Relaxed structures: Im-3m Mo(110) on P-3m1 SrMg2Sb2(0001)

11 cells of Mo(110) on 4 of SrMg2Sb2(0001), with [1-15] along [1-100]; the film is strained by +3.2% and −3.3% in the plane and −0.1% along its normal. The learned potential PET-MAD placed the film on the substrate, for up to three pairs of terminations. DFT then relaxed up to 6 Å on each side of the interface, with the rest of the substrate held and the rest of the film rigid, and the same atoms of each slab alone.

The strained slab of Im-3m Mo(110) alone (Mo66), relaxed in r2SCAN+rVV10:
66
Lattice="0 8.1642 0 -9.4272 0 0 0 0 24" pbc="T T F"
Mo -8.711 0.41 6.542
Mo -1.855 1.152 6.542
Mo -4.426 1.894 6.542
Mo -6.997 2.636 6.542
Mo -0.141 3.378 6.542
Mo -2.712 4.121 6.542
Mo -5.283 4.863 6.542
Mo -7.854 5.605 6.542
Mo -0.998 6.347 6.542
Mo -3.569 7.089 6.542
Mo -6.14 7.832 6.542
Mo -3.997 0.41 8.653
Mo -6.568 1.152 8.653
Mo -9.139 1.894 8.653
Mo -2.283 2.636 8.653
Mo -4.854 3.378 8.653
Mo -7.425 4.121 8.653
Mo -0.569 4.863 8.653
Mo -3.14 5.605 8.653
Mo -5.711 6.347 8.653
Mo -8.282 7.09 8.653
Mo -1.426 7.832 8.653
Mo -8.711 0.409 10.883
Mo -1.855 1.151 10.883
Mo -4.426 1.894 10.883
Mo -6.997 2.636 10.883
Mo -0.141 3.378 10.883
Mo -2.712 4.12 10.883
Mo -5.283 4.862 10.883
Mo -7.854 5.605 10.883
Mo -0.998 6.347 10.883
Mo -3.569 7.089 10.883
Mo -6.14 7.831 10.883
Mo -3.997 0.41 13.103
Mo -6.568 1.152 13.103
Mo -9.139 1.894 13.103
Mo -2.283 2.636 13.103
Mo -4.854 3.378 13.103
Mo -7.425 4.121 13.103
Mo -0.569 4.863 13.103
Mo -3.14 5.605 13.103
Mo -5.711 6.347 13.103
Mo -8.282 7.089 13.103
Mo -1.426 7.832 13.103
Mo -8.707 0.407 15.33
Mo -1.851 1.15 15.33
Mo -4.422 1.892 15.33
Mo -6.993 2.634 15.33
Mo -0.137 3.376 15.33
Mo -2.708 4.118 15.33
Mo -5.279 4.861 15.33
Mo -7.85 5.603 15.33
Mo -0.994 6.345 15.33
Mo -3.565 7.087 15.33
Mo -6.136 7.829 15.33
Mo -3.996 0.411 17.439
Mo -6.567 1.153 17.439
Mo -9.138 1.896 17.439
Mo -2.282 2.638 17.439
Mo -4.853 3.38 17.439
Mo -7.424 4.122 17.439
Mo -0.568 4.864 17.439
Mo -3.139 5.607 17.439
Mo -5.71 6.349 17.439
Mo -8.281 7.091 17.439
Mo -1.425 7.833 17.439
